Relaxed crystal structures

ZrTiSn2O6 (R3), relaxed in HSE06:
{"group": "R3", "cell": {"a": 5.248, "c": 23.188}, "sites": [["Sn", "3a", 0, 0, 0.106], ["Sn", "3a", 0, 0, 0.9177], ["Ti", "3a", 0, 0, 0.3449], ["Zr", "3a", 0, 0, 0.6788], ["O", "9b", 0.3403, 0.9822, 0.0582], ["O", "9b", 0.6421, 0.9828, 0.9654]]}

PbTiO3 (Fd-3m), relaxed in HSE06:
{"group": "Fd-3m", "origin": 2, "cell": {"a": 10.212}, "sites": [["Pb", "16d", 0.5, 0.5, 0.5], ["Ti", "16c", 0, 0, 0], ["O", "48f", 0.3232, 0.125, 0.125]]}

AuTi6O12Cl (C2/c), relaxed in HSE06:
{"group": "C2/c", "cell": {"a": 18.678, "b": 10.838, "c": 7.513, "beta": 89.97}, "sites": [["Au", "4a", 0, 0, 0], ["Cl", "4e", 0, 0.1206, 0.25], ["Ti", "8f", 0.4348, 0.0004, 0.1251], ["Ti", "8f", 0.282, 0.1523, 0.125], ["Ti", "8f", 0.2819, 0.8481, 0.1249], ["O", "8f", 0.2428, 0.0002, 0.125], ["O", "8f", 0.378, 0.1348, 0.1249], ["O", "8f", 0.3777, 0.8665, 0.1247], ["O", "8f", 0.5403, 0.0003, 0.125], ["O", "8f", 0.2307, 0.3111, 0.125], ["O", "8f", 0.2306, 0.6891, 0.125]]}

CuTi5TaO13 (Cm), relaxed in HSE06:
{"group": "Cm", "cell": {"a": 15.357, "b": 3.731, "c": 9.421, "beta": 102.11}, "sites": [["Cu", "2a", 0, 0, 0.5001], ["Ta", "2a", 0.1127, 0, 0.0858], ["Ti", "2a", 0.8753, 0, 0.9066], ["Ti", "2a", 0.1719, 0, 0.4263], ["Ti", "2a", 0.8283, 0, 0.5771], ["Ti", "2a", 0.2163, 0, 0.764], ["Ti", "2a", 0.7867, 0, 0.2383], ["O", "2a", -0.0054, 0, -0.0021], ["O", "2a", 0.2464, 0, 0.2442], ["O", "2a", 0.7496, 0, 0.7494], ["O", "2a", 0.0797, 0, 0.2751], ["O", "2a", 0.9162, 0, 0.7283], ["O", "2a", 0.292, 0, 0.5763], ["O", "2a", 0.7064, 0, 0.4211], ["O", "2a", 0.1223, 0, 0.5882], ["O", "2a", 0.878, 0, 0.4112], ["O", "2a", 0.3404, 0, 0.8864], ["O", "2a", 0.651, 0, 0.109], ["O", "2a", 0.157, 0, 0.9026], ["O", "2a", 0.8379, 0, 0.0944]]}

PbTiO3 (R-3), relaxed in HSE06:
{"group": "R-3", "cell": {"a": 5.142, "c": 24.188}, "sites": [["Pb", "6c", 0, 0, 0.0923], ["Ti", "6c", 0, 0, 0.3331], ["O", "18f", 0.3686, 0, 0.0441]]}

Pb3TiO6 (R3), relaxed in HSE06:
{"group": "R3", "cell": {"a": 5.393, "c": 22.739}, "sites": [["Pb", "3a", 0, 0, 0.0928], ["Pb", "3a", 0, 0, 0.8963], ["Ti", "3a", 0, 0, 0.328], ["Pb", "3a", 0, 0, 0.661], ["O", "9b", 0.3472, 0.975, 0.0434], ["O", "9b", 0.628, 0.9746, 0.9456]]}
